Relaxed structures from a DFT study of the CsCl-type RhAl(110) / 8 F atoms per nm² / CsCl-type RhAl(110) junction

They can include metastable forms and reference structures, such as a clean host or a free molecule. Learned potentials proposed many of the starting structures, and made any amorphous part.

The stack (Al52F5Rh52), relaxed in r2SCAN under constraints:
109
Lattice="7.2959 0 0 2.432 8.5983 0 0 0 35" pbc="T T F"
Rh 3.648 0 6.5
Al 6.08 0.86 6.5
Rh 1.216 1.72 6.5
Al 3.648 2.579 6.5
Rh 6.08 3.439 6.5
Al 1.216 4.299 6.5
Rh 3.648 5.159 6.5
Al 6.08 6.019 6.5
Rh 8.512 6.879 6.5
Al 3.648 7.738 6.5
Rh 0 0 8.606
Al 2.432 0.86 8.606
Rh 4.864 1.72 8.606
Al 7.296 2.579 8.606
Rh 2.432 3.439 8.606
Al 4.864 4.299 8.606
Rh 7.296 5.159 8.606
Al 2.432 6.019 8.606
Rh 4.864 6.879 8.606
Al 7.296 7.738 8.606
Al 6.082 0.858 10.72
Rh 1.216 1.715 10.705
Al 3.657 2.572 10.705
Rh 6.096 3.454 10.668
Al 8.511 4.299 10.701
Rh 3.644 5.153 10.685
Al 6.08 6.024 10.702
Rh 8.508 6.89 10.698
Al 3.634 7.743 10.733
Rh 6.079 8.581 10.718
Rh 4.848 1.756 12.748
Al 2.468 0.838 12.834
Al 7.264 2.566 12.836
Rh 2.435 3.452 12.767
Al 4.861 4.302 12.797
Rh 7.293 5.169 12.751
Al 2.429 5.999 12.787
Rh 4.873 6.865 12.823
Rh 2.444 8.593 12.825
Al 7.296 7.804 12.967
Rh 1.286 1.82 14.78
Al 3.679 2.47 14.946
Rh 6.026 3.534 14.856
Al 8.487 4.233 14.925
Rh 3.647 5.095 14.91
Rh 8.513 6.698 14.892
Al 3.525 7.593 14.853
Al 6.07 6.042 14.961
F 4.089 0.918 15.8
F 1.762 0.022 16.076
Al 7.846 8.464 16.245
F 6.574 1.23 16.261
Rh 2.389 3.416 17.028
Rh 7.24 5.108 17.041
Al 2.365 5.913 17.044
Al 7.285 2.642 17.123
Al 4.818 4.15 17.052
Rh 4.785 6.632 17.163
F 5.112 0.092 17.908
F 0.307 0.096 18.1
Al 3.594 2.407 19.101
Rh 1.189 1.723 19.242
Rh 5.992 3.366 19.17
Al 8.437 4.208 19.17
Rh 3.557 5.016 19.202
Al 5.999 5.844 19.17
Al 3.558 7.59 19.194
Rh 8.396 6.665 19.252
Rh 5.921 8.352 19.32
Al 7.179 2.427 21.228
Al 2.345 0.724 21.271
Rh 4.769 1.6 21.274
Rh 2.341 3.33 21.296
Al 4.771 4.155 21.275
Rh 7.198 5.028 21.345
Al 2.331 5.901 21.267
Rh 4.761 6.72 21.328
Al 7.226 7.64 21.28
Rh 9.652 8.471 21.322
Al 5.986 0.74 23.376
Rh 1.133 1.602 23.392
Al 3.572 2.443 23.361
Rh 5.996 3.31 23.396
Al 8.426 4.168 23.389
Rh 3.554 5.026 23.394
Al 5.986 5.89 23.398
Rh 8.417 6.753 23.41
Al 3.545 7.619 23.379
Rh 5.987 8.467 23.396
Al 2.342 0.733 25.487
Rh 4.774 1.593 25.487
Al 7.206 2.453 25.487
Rh 2.342 3.312 25.487
Al 4.774 4.172 25.487
Rh 7.206 5.032 25.487
Al 2.342 5.892 25.487
Rh 4.774 6.752 25.487
Al 7.206 7.612 25.487
Rh 9.638 8.471 25.487
Al 5.99 0.733 27.593
Rh 1.126 1.593 27.593
Al 3.558 2.453 27.593
Rh 5.99 3.312 27.593
Al 8.422 4.172 27.593
Rh 3.558 5.032 27.593
Al 5.99 5.892 27.593
Rh 8.422 6.752 27.593
Al 3.558 7.612 27.593
Rh 5.99 8.471 27.593

The stack (Al52F5Rh52), relaxed in r2SCAN under constraints:
109
Lattice="7.2959 0 0 2.432 8.5983 0 0 0 35" pbc="T T F"
Rh 3.648 0 6.5
Al 6.08 0.86 6.5
Rh 1.216 1.72 6.5
Al 3.648 2.579 6.5
Rh 6.08 3.439 6.5
Al 1.216 4.299 6.5
Rh 3.648 5.159 6.5
Al 6.08 6.019 6.5
Rh 8.512 6.879 6.5
Al 3.648 7.738 6.5
Rh 0 0 8.606
Al 2.432 0.86 8.606
Rh 4.864 1.72 8.606
Al 7.296 2.579 8.606
Rh 2.432 3.439 8.606
Al 4.864 4.299 8.606
Rh 7.296 5.159 8.606
Al 2.432 6.019 8.606
Rh 4.864 6.879 8.606
Al 7.296 7.738 8.606
Al 6.075 0.863 10.719
Rh 1.216 1.719 10.703
Al 3.659 2.572 10.716
Rh 6.096 3.455 10.68
Al 1.22 4.293 10.712
Rh 3.646 5.15 10.685
Al 6.081 6.02 10.695
Rh 8.505 6.883 10.689
Al 3.633 7.741 10.722
Rh 6.073 8.585 10.713
Al 2.455 0.842 12.841
Rh 4.845 1.74 12.771
Rh 2.444 3.448 12.783
Al 4.853 4.285 12.816
Rh 7.278 5.162 12.76
Al 2.422 5.989 12.79
Rh 4.873 6.861 12.804
Rh 2.441 8.582 12.794
Al 7.251 2.56 12.851
Al 7.285 7.803 12.903
Rh 1.243 1.851 14.798
Rh 8.489 6.723 14.813
Al 3.572 7.62 14.793
Rh 6.023 3.472 14.909
Al 8.499 4.28 14.902
Rh 3.654 5.133 14.931
Al 6.043 6.012 14.941
Al 3.726 2.333 15.055
F 3.856 0.629 15.697
F 1.433 0.057 16.141
F 8.49 8.368 16.23
Al 7.277 2.619 16.898
Al 6.949 8.09 16.941
Rh 2.401 3.475 17.015
Al 4.85 4.172 17.038
Rh 7.257 5.181 17.018
Al 2.378 5.949 17.072
Rh 4.827 6.705 17.154
F 7.15 1.126 17.758
F 4.609 1.077 17.925
Al 3.681 2.389 19.002
Al 8.484 4.228 19.136
Rh 6.071 3.436 19.194
Rh 3.61 5.015 19.19
Al 6.061 5.882 19.17
Rh 8.495 6.714 19.198
Al 3.568 7.647 19.182
Rh 1.272 1.712 19.279
Rh 5.965 8.335 19.342
Al 7.239 2.439 21.237
Al 2.387 0.763 21.285
Rh 4.813 1.608 21.266
Rh 2.41 3.34 21.288
Al 4.833 4.164 21.262
Rh 7.27 5.039 21.343
Al 2.395 5.907 21.259
Rh 4.823 6.721 21.316
Al 7.31 7.635 21.263
Rh 2.408 8.483 21.287
Al 6.043 0.744 23.36
Rh 1.184 1.607 23.389
Al 3.629 2.453 23.352
Rh 6.051 3.313 23.393
Al 1.193 4.174 23.376
Rh 3.615 5.036 23.388
Al 6.047 5.897 23.386
Rh 8.48 6.764 23.398
Al 3.602 7.626 23.361
Rh 6.044 8.474 23.386
Al 2.4 0.739 25.477
Rh 4.832 1.599 25.477
Al 7.264 2.459 25.477
Rh 2.4 3.319 25.477
Al 4.832 4.179 25.477
Rh 7.264 5.038 25.477
Al 2.4 5.898 25.477
Rh 4.832 6.758 25.477
Al 7.264 7.618 25.477
Rh 2.4 8.478 25.477
Al 6.048 0.739 27.583
Rh 1.184 1.599 27.583
Al 3.616 2.459 27.583
Rh 6.048 3.319 27.583
Al 1.184 4.179 27.583
Rh 3.616 5.038 27.583
Al 6.048 5.898 27.583
Rh 8.48 6.758 27.583
Al 3.616 7.618 27.583
Rh 6.048 8.478 27.583

The stack (Al52F5Rh52), relaxed in r2SCAN under constraints:
109
Lattice="7.2959 0 0 2.432 8.5983 0 0 0 35" pbc="T T F"
Rh 3.648 0 6.5
Al 6.08 0.86 6.5
Rh 1.216 1.72 6.5
Al 3.648 2.579 6.5
Rh 6.08 3.439 6.5
Al 1.216 4.299 6.5
Rh 3.648 5.159 6.5
Al 6.08 6.019 6.5
Rh 8.512 6.879 6.5
Al 3.648 7.738 6.5
Rh 0 0 8.606
Al 2.432 0.86 8.606
Rh 4.864 1.72 8.606
Al 7.296 2.579 8.606
Rh 2.432 3.439 8.606
Al 4.864 4.299 8.606
Rh 7.296 5.159 8.606
Al 2.432 6.019 8.606
Rh 4.864 6.879 8.606
Al 7.296 7.738 8.606
Al 6.084 0.855 10.714
Rh 1.217 1.717 10.699
Al 3.656 2.577 10.7
Rh 6.098 3.457 10.662
Al 8.511 4.3 10.706
Rh 3.642 5.155 10.689
Al 6.076 6.024 10.707
Rh 8.507 6.886 10.701
Al 3.634 7.741 10.736
Rh 6.078 8.58 10.716
Rh 4.853 1.76 12.718
Al 2.461 0.84 12.821
Al 7.272 2.562 12.83
Rh 2.439 3.454 12.774
Al 4.86 4.305 12.803
Rh 7.284 5.161 12.754
Al 2.422 6.005 12.805
Rh 4.872 6.871 12.833
Rh 2.442 8.596 12.822
Al 7.301 7.793 12.957
Rh 1.297 1.813 14.777
Rh 6.026 3.516 14.845
Al 3.684 2.445 14.948
Al 1.198 4.237 14.923
Rh 3.658 5.111 14.916
Rh 8.488 6.7 14.908
Al 3.501 7.611 14.874
Al 6.069 6.043 14.985
F 4.156 0.768 15.48
F 1.648 0.054 16.145
F 6.479 1.313 16.229
Al 7.824 8.477 16.462
Rh 2.442 3.4 16.996
Al 4.861 4.162 17.048
Rh 7.271 5.063 17.045
Al 2.398 5.901 17.04
Al 7.385 2.545 17.177
Rh 4.797 6.65 17.201
F 4.489 0.768 17.773
F 8.998 8.123 17.792
Al 3.724 2.26 18.945
Rh 1.294 1.596 19.192
Rh 6.062 3.309 19.159
Al 1.213 4.12 19.166
Rh 3.607 4.945 19.195
Al 6.043 5.773 19.17
Al 3.572 7.6 19.197
Rh 8.427 6.592 19.299
Rh 5.953 8.232 19.336
Rh 4.828 1.53 21.244
Al 7.264 2.339 21.178
Al 2.407 0.667 21.265
Rh 2.427 3.264 21.306
Al 4.843 4.08 21.258
Rh 7.283 4.951 21.332
Al 2.412 5.819 21.278
Rh 4.83 6.641 21.327
Al 7.284 7.569 21.287
Rh 2.413 8.393 21.293
Al 3.65 2.375 23.346
Al 6.057 0.676 23.352
Rh 1.203 1.53 23.376
Rh 6.075 3.24 23.375
Al 1.21 4.096 23.372
Rh 3.636 4.963 23.398
Al 6.063 5.818 23.385
Rh 8.493 6.689 23.402
Al 3.617 7.551 23.363
Rh 6.058 8.401 23.388
Al 2.42 0.668 25.474
Rh 4.852 1.528 25.474
Al 7.284 2.388 25.474
Rh 2.42 3.248 25.474
Al 4.852 4.108 25.474
Rh 7.284 4.967 25.474
Al 2.42 5.827 25.474
Rh 4.852 6.687 25.474
Al 7.284 7.547 25.474
Rh 2.42 8.407 25.474
Al 6.068 0.668 27.58
Rh 1.204 1.528 27.58
Al 3.636 2.388 27.58
Rh 6.068 3.248 27.58
Al 1.204 4.108 27.58
Rh 3.636 4.967 27.58
Al 6.068 5.827 27.58
Rh 8.5 6.687 27.58
Al 3.636 7.547 27.58
Rh 6.068 8.407 27.58

The stack (Al53F5Rh53), relaxed in r2SCAN under constraints:
111
Lattice="7.2959 0 0 2.432 8.5983 0 0 0 35" pbc="T T F"
Rh 3.648 0 6.5
Al 6.08 0.86 6.5
Rh 1.216 1.72 6.5
Al 3.648 2.579 6.5
Rh 6.08 3.439 6.5
Al 1.216 4.299 6.5
Rh 3.648 5.159 6.5
Al 6.08 6.019 6.5
Rh 8.512 6.879 6.5
Al 3.648 7.738 6.5
Rh 0 0 8.606
Al 2.432 0.86 8.606
Rh 4.864 1.72 8.606
Al 7.296 2.579 8.606
Rh 2.432 3.439 8.606
Al 4.864 4.299 8.606
Rh 7.296 5.159 8.606
Al 2.432 6.019 8.606
Rh 4.864 6.879 8.606
Al 7.296 7.738 8.606
Al 6.078 0.865 10.712
Rh 1.222 1.734 10.705
Al 3.661 2.572 10.728
Rh 6.084 3.436 10.701
Al 1.217 4.297 10.703
Rh 3.647 5.155 10.702
Al 6.08 6.013 10.692
Rh 8.508 6.876 10.682
Al 3.636 7.745 10.708
Rh 6.075 8.593 10.698
Al 2.421 0.86 12.812
Rh 4.855 1.723 12.81
Rh 2.433 3.473 12.801
Al 4.865 4.285 12.829
Rh 7.289 5.154 12.761
Al 2.431 6.024 12.825
Rh 4.858 6.846 12.768
Al 7.328 7.755 12.802
Rh 2.443 8.588 12.758
Al 7.253 2.561 12.874
Rh 6.035 8.491 14.749
Rh 1.257 1.853 14.846
Al 3.663 2.562 14.931
Al 8.517 4.323 14.939
Rh 3.652 5.167 14.949
Al 6.099 5.986 14.941
Rh 8.482 6.779 14.87
Al 3.724 7.685 14.889
Rh 6.063 3.522 14.961
F 0.252 0.131 15.797
F 5.075 0.441 16.185
Al 7.299 2.707 17.019
Rh 4.97 6.791 17.046
Rh 2.367 3.53 17.085
Al 4.925 4.316 17.097
Rh 7.354 5.212 17.123
Al 2.471 6.02 17.095
Al 7.299 7.712 17.259
F 3.768 1.851 17.643
F 6.614 1.212 17.65
F 1.533 0.184 17.885
Rh 3.712 5.2 19.247
Al 3.785 2.618 19.256
Rh 6.143 3.592 19.335
Al 1.285 4.361 19.275
Al 6.141 6.071 19.284
Rh 8.619 6.897 19.263
Al 3.728 7.752 19.289
Al 6.167 0.917 19.357
Rh 1.359 1.916 19.466
Rh 6.262 8.544 19.466
Rh 0.09 0.041 21.395
Al 2.531 0.919 21.412
Rh 4.969 1.798 21.419
Al 7.387 2.667 21.408
Al 4.955 4.371 21.409
Al 2.515 6.066 21.402
Rh 4.916 6.906 21.44
Al 7.404 7.766 21.434
Rh 2.555 3.534 21.45
Rh 7.396 5.234 21.465
Rh 3.741 0.064 23.514
Al 6.176 0.921 23.524
Rh 1.308 1.775 23.514
Al 3.744 2.642 23.531
Rh 6.174 3.494 23.529
Al 1.314 4.36 23.535
Rh 3.742 5.218 23.54
Al 6.17 6.079 23.538
Rh 8.611 6.949 23.537
Al 3.739 7.797 23.53
Rh 0.094 0.06 25.628
Al 2.526 0.92 25.628
Rh 4.958 1.78 25.628
Al 7.39 2.64 25.628
Rh 2.526 3.499 25.628
Al 4.958 4.359 25.628
Rh 7.39 5.219 25.628
Al 2.526 6.079 25.628
Rh 4.958 6.939 25.628
Al 7.39 7.799 25.628
Rh 3.742 0.06 27.734
Al 6.174 0.92 27.734
Rh 1.31 1.78 27.734
Al 3.742 2.64 27.734
Rh 6.174 3.499 27.734
Al 1.31 4.359 27.734
Rh 3.742 5.219 27.734
Al 6.174 6.079 27.734
Rh 8.606 6.939 27.734
Al 3.742 7.799 27.734

The stack (Al52F5Rh52), relaxed in r2SCAN under constraints:
109
Lattice="7.2959 0 0 2.432 8.5983 0 0 0 35" pbc="T T F"
Rh 3.648 0 6.5
Al 6.08 0.86 6.5
Rh 1.216 1.72 6.5
Al 3.648 2.579 6.5
Rh 6.08 3.439 6.5
Al 1.216 4.299 6.5
Rh 3.648 5.159 6.5
Al 6.08 6.019 6.5
Rh 8.512 6.879 6.5
Al 3.648 7.738 6.5
Rh 0 0 8.606
Al 2.432 0.86 8.606
Rh 4.864 1.72 8.606
Al 7.296 2.579 8.606
Rh 2.432 3.439 8.606
Al 4.864 4.299 8.606
Rh 7.296 5.159 8.606
Al 2.432 6.019 8.606
Rh 4.864 6.879 8.606
Al 7.296 7.738 8.606
Al 6.079 0.858 10.718
Rh 1.219 1.718 10.699
Al 3.657 2.573 10.708
Rh 6.096 3.454 10.667
Al 1.22 4.297 10.704
Rh 3.643 5.15 10.688
Al 6.079 6.024 10.701
Rh 8.505 6.886 10.701
Al 3.631 7.744 10.728
Rh 6.077 8.583 10.719
Rh 4.849 1.756 12.748
Rh 0.011 0.001 12.813
Al 2.467 0.846 12.843
Al 7.272 2.569 12.817
Rh 2.442 3.454 12.782
Al 4.861 4.297 12.809
Rh 7.287 5.164 12.753
Al 2.426 6.003 12.794
Rh 4.869 6.869 12.81
Al 7.298 7.81 12.976
Rh 1.273 1.824 14.771
Al 3.501 7.618 14.84
Rh 6.015 3.482 14.86
Al 1.204 4.247 14.92
Rh 3.661 5.114 14.924
Al 6.057 5.981 14.907
Rh 8.505 6.698 14.907
Al 3.689 2.399 14.997
F 4.131 0.832 15.791
F 1.765 0.017 16.068
F 6.694 1.39 16.153
Al 7.187 7.937 16.54
Rh 2.422 3.459 17.023
Rh 7.283 5.125 17.036
Al 2.407 5.967 17.044
Al 4.861 4.186 17.059
Rh 4.94 6.706 17.113
Al 7.322 2.599 17.206
F 5.26 0.255 17.905
F 0.412 0.179 18.091
Al 3.672 2.479 19.091
Rh 6.06 3.443 19.187
Al 1.212 4.27 19.171
Rh 3.627 5.099 19.186
Al 6.079 5.924 19.168
Rh 8.483 6.735 19.24
Al 3.661 7.664 19.169
Rh 1.277 1.782 19.271
Rh 6.035 8.443 19.314
Al 7.256 2.5 21.237
Al 2.433 0.791 21.28
Rh 4.847 1.67 21.279
Rh 2.423 3.405 21.299
Al 4.847 4.231 21.278
Rh 7.278 5.102 21.344
Al 2.412 5.973 21.266
Rh 4.846 6.794 21.316
Al 7.317 7.708 21.281
Rh 2.443 8.538 21.318
Al 6.069 0.809 23.374
Rh 1.214 1.671 23.394
Al 3.653 2.515 23.363
Rh 6.076 3.381 23.398
Al 1.212 4.24 23.389
Rh 3.636 5.1 23.394
Al 6.068 5.962 23.398
Rh 8.5 6.824 23.411
Al 3.627 7.689 23.378
Rh 6.069 8.536 23.397
Al 2.423 0.803 25.488
Rh 4.855 1.663 25.488
Al 7.287 2.523 25.488
Rh 2.423 3.383 25.488
Al 4.855 4.243 25.488
Rh 7.287 5.103 25.488
Al 2.423 5.962 25.488
Rh 4.855 6.822 25.488
Al 7.287 7.682 25.488
Rh 2.423 8.542 25.488
Al 6.071 0.803 27.594
Rh 1.207 1.663 27.594
Al 3.639 2.523 27.594
Rh 6.071 3.383 27.594
Al 1.207 4.243 27.594
Rh 3.639 5.103 27.594
Al 6.071 5.962 27.594
Rh 8.503 6.822 27.594
Al 3.639 7.682 27.594
Rh 6.071 8.542 27.594

The stack (Al53F5Rh53), relaxed in r2SCAN under constraints:
111
Lattice="7.2959 0 0 2.432 8.5983 0 0 0 35" pbc="T T F"
Rh 3.648 0 6.5
Al 6.08 0.86 6.5
Rh 1.216 1.72 6.5
Al 3.648 2.579 6.5
Rh 6.08 3.439 6.5
Al 1.216 4.299 6.5
Rh 3.648 5.159 6.5
Al 6.08 6.019 6.5
Rh 8.512 6.879 6.5
Al 3.648 7.738 6.5
Rh 0 0 8.606
Al 2.432 0.86 8.606
Rh 4.864 1.72 8.606
Al 7.296 2.579 8.606
Rh 2.432 3.439 8.606
Al 4.864 4.299 8.606
Rh 7.296 5.159 8.606
Al 2.432 6.019 8.606
Rh 4.864 6.879 8.606
Al 7.296 7.738 8.606
Al 6.076 0.866 10.704
Rh 1.227 1.738 10.703
Al 3.657 2.572 10.737
Rh 6.084 3.433 10.703
Al 1.222 4.291 10.712
Rh 3.644 5.151 10.703
Al 6.077 6.01 10.694
Rh 8.507 6.875 10.672
Al 3.635 7.742 10.706
Rh 6.068 8.59 10.698
Rh 0.006 0.002 12.72
Rh 7.291 5.146 12.743
Al 2.417 0.865 12.828
Rh 4.844 1.707 12.813
Rh 2.443 3.464 12.824
Al 4.867 4.271 12.834
Al 2.413 6.021 12.822
Rh 4.84 6.829 12.775
Al 7.312 7.748 12.786
Al 7.264 2.555 12.888
Rh 8.405 6.77 14.784
Rh 5.979 8.439 14.771
Rh 1.333 1.862 14.938
Rh 6.098 3.536 14.926
Al 3.669 7.679 14.884
Al 3.758 2.552 15.022
Al 8.508 4.329 14.979
Rh 3.628 5.151 14.965
Al 6.069 5.979 14.95
F 7.288 0.143 15.499
F 4.388 1.207 16.24
Rh 4.927 6.832 17.026
Al 7.243 2.702 17.07
Al 4.847 4.27 17.121
Rh 7.214 5.141 17.119
Al 2.493 5.993 17.08
Al 2.789 0.921 17.168
Rh 2.384 3.493 17.173
F 8.733 7.378 17.157
F 6.334 1.237 17.509
F 1.115 0.111 17.686
Al 3.67 2.697 19.237
Al 6.065 6.209 19.222
Al 5.981 1.036 19.257
Al 8.481 4.471 19.258
Rh 3.626 5.307 19.256
Al 3.658 7.857 19.321
Rh 3.621 0.143 19.427
Rh 1.235 1.978 19.414
Rh 6.049 3.645 19.356
Rh 8.47 7.015 19.421
Rh 7.292 0.188 21.396
Al 2.421 1.023 21.418
Rh 4.855 1.896 21.435
Al 7.284 2.767 21.407
Rh 2.447 3.637 21.44
Al 4.853 4.468 21.406
Al 2.411 6.184 21.4
Rh 4.833 7.004 21.448
Al 7.297 7.889 21.434
Rh 7.282 5.327 21.466
Rh 3.639 0.168 23.52
Al 6.075 1.032 23.522
Rh 1.21 1.89 23.52
Al 3.64 2.753 23.528
Rh 6.07 3.605 23.53
Al 8.506 4.471 23.528
Rh 3.635 5.329 23.54
Al 6.069 6.184 23.538
Rh 8.509 7.06 23.534
Al 3.633 7.91 23.52
Rh 7.288 0.172 25.627
Al 2.424 1.032 25.627
Rh 4.856 1.892 25.627
Al 7.288 2.752 25.627
Rh 2.424 3.611 25.627
Al 4.856 4.471 25.627
Rh 7.288 5.331 25.627
Al 2.424 6.191 25.627
Rh 4.856 7.051 25.627
Al 7.288 7.911 25.627
Rh 3.64 0.172 27.733
Al 6.072 1.032 27.733
Rh 1.208 1.892 27.733
Al 3.64 2.752 27.733
Rh 6.072 3.611 27.733
Al 8.504 4.471 27.733
Rh 3.64 5.331 27.733
Al 6.072 6.191 27.733
Rh 8.504 7.051 27.733
Al 3.64 7.911 27.733

The stack (Al52F5Rh52), relaxed in r2SCAN under constraints:
109
Lattice="7.2959 0 0 2.432 8.5983 0 0 0 35" pbc="T T F"
Rh 3.648 0 6.5
Al 6.08 0.86 6.5
Rh 1.216 1.72 6.5
Al 3.648 2.579 6.5
Rh 6.08 3.439 6.5
Al 1.216 4.299 6.5
Rh 3.648 5.159 6.5
Al 6.08 6.019 6.5
Rh 8.512 6.879 6.5
Al 3.648 7.738 6.5
Rh 0 0 8.606
Al 2.432 0.86 8.606
Rh 4.864 1.72 8.606
Al 7.296 2.579 8.606
Rh 2.432 3.439 8.606
Al 4.864 4.299 8.606
Rh 7.296 5.159 8.606
Al 2.432 6.019 8.606
Rh 4.864 6.879 8.606
Al 7.296 7.738 8.606
Al 6.09 0.852 10.724
Rh 1.23 1.727 10.692
Al 3.668 2.574 10.722
Rh 6.085 3.435 10.678
Al 1.221 4.307 10.695
Rh 3.649 5.163 10.687
Al 6.073 6.029 10.71
Rh 8.503 6.884 10.697
Al 3.635 7.749 10.733
Rh 6.079 8.594 10.706
Rh 7.299 5.176 12.737
Al 2.449 0.859 12.828
Rh 4.875 1.732 12.793
Al 7.307 2.556 12.795
Rh 2.454 3.488 12.761
Al 4.867 4.308 12.812
Al 2.434 6.047 12.832
Rh 4.85 6.86 12.786
Rh 2.455 8.59 12.811
Al 7.32 7.784 12.891
Rh 1.32 1.874 14.755
Rh 6.179 3.547 14.752
Al 3.67 2.526 14.884
Al 8.52 4.338 14.906
Rh 3.653 5.168 14.907
Al 6.063 5.992 14.943
Rh 8.476 6.796 14.922
Rh 6.009 8.492 14.883
Al 3.587 7.805 15.118
F 0.429 0.498 16.065
F 4.925 2.419 16.244
Rh 2.33 3.484 16.938
Al 7.24 7.583 17.032
Al 4.86 4.13 17.076
Rh 7.267 5.054 17.051
Al 2.389 5.968 17.056
Rh 4.84 6.656 17.094
F 5.618 0.543 17.369
F 3.047 1.475 17.929
F 0.584 0.721 18.469
Al 6.167 0.801 19.057
Al 8.399 4.075 19.118
Al 3.565 7.682 19.056
Al 3.621 2.51 19.206
Rh 3.543 5.011 19.181
Al 6.035 5.845 19.173
Rh 8.481 6.68 19.228
Rh 5.968 3.36 19.285
Rh 5.993 8.284 19.285
Al 2.332 0.688 21.233
Rh 4.801 1.525 21.236
Al 7.256 2.377 21.211
Rh 2.365 3.257 21.274
Al 4.791 4.143 21.293
Al 2.358 5.838 21.281
Rh 4.766 6.684 21.309
Al 7.234 7.538 21.27
Rh 9.642 8.403 21.325
Rh 7.244 4.969 21.351
Al 6.001 0.671 23.38
Rh 1.144 1.537 23.372
Al 3.584 2.389 23.366
Rh 6.003 3.235 23.388
Al 8.444 4.105 23.399
Rh 3.577 4.976 23.406
Al 6.002 5.834 23.389
Rh 8.429 6.68 23.422
Al 3.569 7.553 23.389
Rh 6.008 8.419 23.377
Al 2.358 0.671 25.488
Rh 4.79 1.53 25.488
Al 7.222 2.39 25.488
Rh 2.358 3.25 25.488
Al 4.79 4.11 25.488
Rh 7.222 4.97 25.488
Al 2.358 5.83 25.488
Rh 4.79 6.689 25.488
Al 7.222 7.549 25.488
Rh 9.654 8.409 25.488
Al 6.006 0.671 27.594
Rh 1.142 1.53 27.594
Al 3.574 2.39 27.594
Rh 6.006 3.25 27.594
Al 8.438 4.11 27.594
Rh 3.574 4.97 27.594
Al 6.006 5.83 27.594
Rh 8.438 6.689 27.594
Al 3.574 7.549 27.594
Rh 6.006 8.409 27.594

The stack (Al53F5Rh53), relaxed in r2SCAN under constraints:
111
Lattice="7.2959 0 0 2.432 8.5983 0 0 0 35" pbc="T T F"
Rh 3.648 0 6.5
Al 6.08 0.86 6.5
Rh 1.216 1.72 6.5
Al 3.648 2.579 6.5
Rh 6.08 3.439 6.5
Al 1.216 4.299 6.5
Rh 3.648 5.159 6.5
Al 6.08 6.019 6.5
Rh 8.512 6.879 6.5
Al 3.648 7.738 6.5
Rh 0 0 8.606
Al 2.432 0.86 8.606
Rh 4.864 1.72 8.606
Al 7.296 2.579 8.606
Rh 2.432 3.439 8.606
Al 4.864 4.299 8.606
Rh 7.296 5.159 8.606
Al 2.432 6.019 8.606
Rh 4.864 6.879 8.606
Al 7.296 7.738 8.606
Al 6.072 0.866 10.72
Rh 1.215 1.728 10.701
Al 3.664 2.575 10.731
Rh 6.088 3.433 10.703
Al 1.224 4.295 10.707
Rh 3.654 5.157 10.696
Al 6.083 6.011 10.7
Rh 8.507 6.881 10.675
Al 3.631 7.743 10.717
Rh 6.071 8.597 10.694
Rh 7.307 5.141 12.747
Al 2.401 0.87 12.792
Rh 4.843 1.73 12.829
Rh 2.456 3.47 12.787
Al 4.882 4.289 12.844
Al 2.446 6.001 12.815
Rh 4.856 6.84 12.769
Al 7.283 7.76 12.797
Rh 9.706 8.565 12.776
Al 7.257 2.547 12.885
Rh 1.306 1.842 14.784
Rh 8.457 6.762 14.766
Rh 5.939 8.505 14.761
Al 3.608 7.794 14.851
Al 3.769 2.603 15
Rh 6.152 3.583 14.977
Al 1.288 4.331 14.99
Rh 3.699 5.189 14.977
Al 6.074 6.04 14.957
F 8.092 8.571 15.959
F 3.835 1.538 16.398
F 2.967 7.882 16.585
F 1.212 1.488 17.011
Al 7.27 2.738 17.066
Rh 7.358 5.278 17.132
Rh 2.541 3.748 17.239
Al 4.934 4.421 17.151
Al 2.458 6.165 17.15
Rh 5.031 6.925 17.172
Al 7.238 7.919 17.308
F 6.183 1.415 17.596
Al 3.751 2.706 19.248
Al 6.153 1.007 19.347
Al 1.287 4.454 19.293
Rh 3.73 5.342 19.332
Al 6.161 6.18 19.309
Rh 8.595 7.024 19.315
Al 3.768 7.9 19.327
Rh 3.739 0.124 19.423
Rh 1.342 1.894 19.443
Rh 6.159 3.675 19.371
Rh 0.07 0.139 21.443
Al 2.511 1.021 21.447
Rh 4.955 1.886 21.437
Al 7.394 2.742 21.419
Al 4.945 4.462 21.433
Al 2.511 6.167 21.427
Al 7.367 7.88 21.432
Rh 2.537 3.621 21.464
Rh 7.39 5.324 21.485
Rh 4.927 7.007 21.488
Rh 3.732 0.158 23.542
Al 6.162 1.017 23.548
Rh 1.297 1.872 23.542
Rh 6.163 3.586 23.546
Al 3.732 2.736 23.551
Al 1.302 4.454 23.555
Rh 3.729 5.31 23.568
Al 6.163 6.169 23.565
Rh 8.597 7.044 23.553
Al 3.726 7.892 23.558
Rh 0.082 0.154 25.651
Al 2.514 1.014 25.651
Rh 4.946 1.873 25.651
Al 7.378 2.733 25.651
Rh 2.514 3.593 25.651
Al 4.946 4.453 25.651
Rh 7.378 5.313 25.651
Al 2.514 6.173 25.651
Rh 4.946 7.032 25.651
Al 7.378 7.892 25.651
Rh 3.73 0.154 27.757
Al 6.162 1.014 27.757
Rh 1.298 1.873 27.757
Al 3.73 2.733 27.757
Rh 6.162 3.593 27.757
Al 1.298 4.453 27.757
Rh 3.73 5.313 27.757
Al 6.162 6.173 27.757
Rh 8.594 7.032 27.757
Al 3.73 7.892 27.757
